Relaxed crystal structures

BaMg2MnH8 (P-3m1), relaxed in r2SCAN:
{"group": "P-3m1", "cell": {"a": 4.636, "c": 6.826}, "sites": [["Ba", "1a", 0, 0, 0], ["Mg", "2d", "1/3", "2/3", 0.3882], ["Mn", "1b", 0, 0, 0.5], ["H", "2d", "1/3", "2/3", 0.1081], ["H", "6i", 0.1669, 0.8331, 0.6325]]}

BaMnSb2 (Imm2), relaxed in r2SCAN:
{"group": "Imm2", "cell": {"a": 24.564, "b": 4.485, "c": 4.538}, "sites": [["Ba", "4c", 0.1131, 0, 0], ["Mn", "4c", 0.2504, 0, 0.501], ["Sb", "4c", 0.3157, 0, 0.001], ["Sb", "2a", 0, 0, 0.5099], ["Sb", "2b", 0, 0.5, 0.9342]]}

BaMnAs2 (Imm2), relaxed in r2SCAN:
{"group": "Imm2", "cell": {"a": 23.488, "b": 4.123, "c": 4.257}, "sites": [["Ba", "4c", 0.111, 0, 0], ["Mn", "4c", 0.2511, 0, 0.5023], ["As", "4c", 0.313, 0, 0.0023], ["As", "2a", 0, 0, 0.5191], ["As", "2b", 0, 0.5, 0.8856]]}

BaMnAsP (Imm2), relaxed in r2SCAN:
{"group": "Imm2", "cell": {"a": 23.165, "b": 4.052, "c": 4.162}, "sites": [["Ba", "4c", 0.1135, 0, 0], ["Mn", "4c", 0.2508, 0, 0.5023], ["P", "4c", 0.3087, 0, 0.0025], ["As", "2a", 0, 0, 0.5173], ["As", "2b", 0, 0.5, 0.8945]]}

BaMnP2 (Amm2), relaxed in r2SCAN:
{"group": "Amm2", "cell": {"a": 5.752, "b": 22.749, "c": 5.843}, "sites": [["Ba", "4d", 0, 0.1164, 0], ["Ba", "4e", 0.5, 0.1045, 0.5076], ["Mn", "8f", 0.2513, 0.25, 0.2507], ["P", "4d", 0, 0.3101, 0.0003], ["P", "4e", 0.5, 0.3098, 0.5009], ["P", "4c", 0.1974, 0, 0.2236], ["P", "4c", 0.3051, 0, 0.856]]}

BaSrMn2P4 (Amm2), relaxed in r2SCAN:
{"group": "Amm2", "cell": {"a": 5.675, "b": 21.983, "c": 5.83}, "sites": [["Sr", "4d", 0, 0.1155, 0], ["Ba", "4e", 0.5, 0.1051, 0.5051], ["Mn", "8f", 0.2506, 0.2499, 0.2524], ["P", "4d", 0, 0.3128, 0.0024], ["P", "4e", 0.5, 0.3125, 0.5024], ["P", "4c", 0.1983, 0, 0.219], ["P", "4c", 0.3022, 0, 0.8515]]}

Ba3Mn4As2P4 (Pmm2), relaxed in r2SCAN:
{"group": "Pmm2", "cell": {"a": 18.13, "b": 4.046, "c": 4.105}, "sites": [["Ba", "2e", 0.1455, 0, 0], ["P", "2f", 0.2452, 0.5, 0.5023], ["Mn", "2e", 0.3213, 0, 0.5023], ["Mn", "2f", 0.3201, 0.5, 0.0023], ["P", "2e", 0.3954, 0, 0.0024], ["Ba", "1d", 0.5, 0.5, 0.5024], ["As", "1a", 0, 0, 0.5157], ["As", "1b", 0, 0.5, 0.9015]]}

Ba2Mn2AsP3 (Imm2), relaxed in r2SCAN:
{"group": "Imm2", "cell": {"a": 23.082, "b": 4.011, "c": 4.124}, "sites": [["Ba", "4c", 0.1118, 0, 0], ["Mn", "4c", 0.251, 0, 0.5029], ["P", "4c", 0.3095, 0, 0.003], ["P", "2a", 0, 0, 0.5162], ["As", "2b", 0, 0.5, 0.8691]]}

Ba2Mn2Sb2O (P63/mmc), relaxed in r2SCAN:
{"group": "P6_3/mmc", "cell": {"a": 4.725, "c": 19.985}, "sites": [["Ba", "2a", 0, 0, 0], ["Ba", "2b", 0, 0, 0.25], ["Mn", "4f", "1/3", "2/3", 0.1511], ["Sb", "4f", "1/3", "2/3", 0.6147], ["O", "2c", "1/3", "2/3", 0.25]]}
